Relaxed structures from a DFT study of a free-standing (010) film of 5 cation layers cut from monoclinic (P21/c) HfO2; bare

They can include metastable forms, forms that only their symmetry keeps from distorting, and reference structures, such as a clean host or a free molecule. Many lattices were held, and may come from another functional. Learned potentials proposed many of the starting structures, and made any amorphous part.

A film (10 Hf and 20 O atoms), relaxed in r2SCAN+rVV10:
30
Lattice="5.0868 0 0 0.8486 5.1799 0 0 0 26.3" pbc="T T F"
O 5.505 2.559 7.036
O 3.38 5.173 7.018
Hf 1.49 1.279 8.083
Hf 4.441 3.863 8.079
O 5.081 0.003 8.855
O 2.958 2.562 8.901
O 3.427 5.131 9.601
O 5.49 2.683 9.672
Hf 4.009 1.225 10.442
Hf 1.883 3.921 10.481
O 0.624 0.593 11.352
O 3.19 2.714 11.616
O 3.164 0.203 12.058
O 0.898 3.368 12.198
Hf 1.681 1.525 12.88
Hf 4.303 3.751 13.296
O 5.008 1.779 13.892
O 2.224 0.115 14.349
O 2.738 2.707 14.438
O 5.442 4.391 14.833
Hf 3.838 1.107 15.463
Hf 2.081 4.124 15.889
O 0.518 0.935 16.508
O 3.696 5.023 16.811
O 3.162 2.466 17.069
O 1.061 3.687 17.613
Hf 1.543 1.394 18.165
Hf 4.3 3.7 18.357
O 5.035 1.995 19.163
O 3.263 5.146 19.282

A film (10 Hf and 20 O atoms), relaxed in r2SCAN+rVV10:
30
Lattice="5.0868 0 0 0.8486 5.1799 0 0 0 26.3" pbc="T T F"
O 2.972 0.146 7.008
O 2.443 3.035 7.054
Hf 1.776 1.459 7.911
Hf 3.962 3.746 8.158
O 4.946 1.831 8.518
O 2.216 0.007 9.406
O 2.688 2.543 9.524
O 5.466 4.342 9.672
Hf 3.896 0.995 10.374
Hf 2.04 4.034 10.884
O 0.507 0.815 11.445
O 3.708 5.048 11.899
O 3.214 2.437 11.971
O 0.898 3.389 12.411
Hf 1.648 1.414 13.016
Hf 4.233 3.625 13.427
O 5.065 1.816 14.139
O 2.765 4.946 14.219
O 2.742 2.443 14.715
O 5.311 4.586 14.959
Hf 4.06 1.25 15.841
Hf 1.916 3.942 15.868
O 2.496 0.042 16.698
O 0.443 2.501 16.655
O 2.976 2.609 17.42
O 0.848 5.174 17.461
Hf 1.493 1.31 18.237
Hf 4.445 3.889 18.231
O 5.514 2.612 19.283
O 3.402 5.179 19.292

A film (10 Hf and 20 O atoms), relaxed in r2SCAN+rVV10:
30
Lattice="5.0868 0 0 0.8486 5.1799 0 0 0 26.1" pbc="T T F"
O 0.448 2.528 7.01
O 3.406 5.144 7.004
Hf 1.514 1.253 8.064
Hf 4.469 3.835 8.056
O 0.879 5.145 8.827
O 2.981 2.535 8.884
O 5.513 2.638 9.625
O 3.482 5.094 9.605
Hf 4.054 1.213 10.425
Hf 1.894 3.876 10.445
O 0.689 0.556 11.302
O 3.214 2.723 11.603
O 3.301 0.259 12.087
O 0.879 3.302 12.127
Hf 1.702 1.449 12.851
Hf 4.297 3.737 13.249
O 5.12 1.884 13.973
O 2.698 4.927 14.013
O 2.785 2.463 14.497
O 5.31 4.63 14.798
Hf 4.105 1.309 15.655
Hf 1.945 3.972 15.675
O 2.517 0.092 16.495
O 0.486 2.548 16.475
O 3.019 2.65 17.215
O 0.034 0.041 17.273
Hf 1.531 1.35 18.044
Hf 4.486 3.933 18.036
O 2.594 0.042 19.096
O 0.466 2.658 19.09
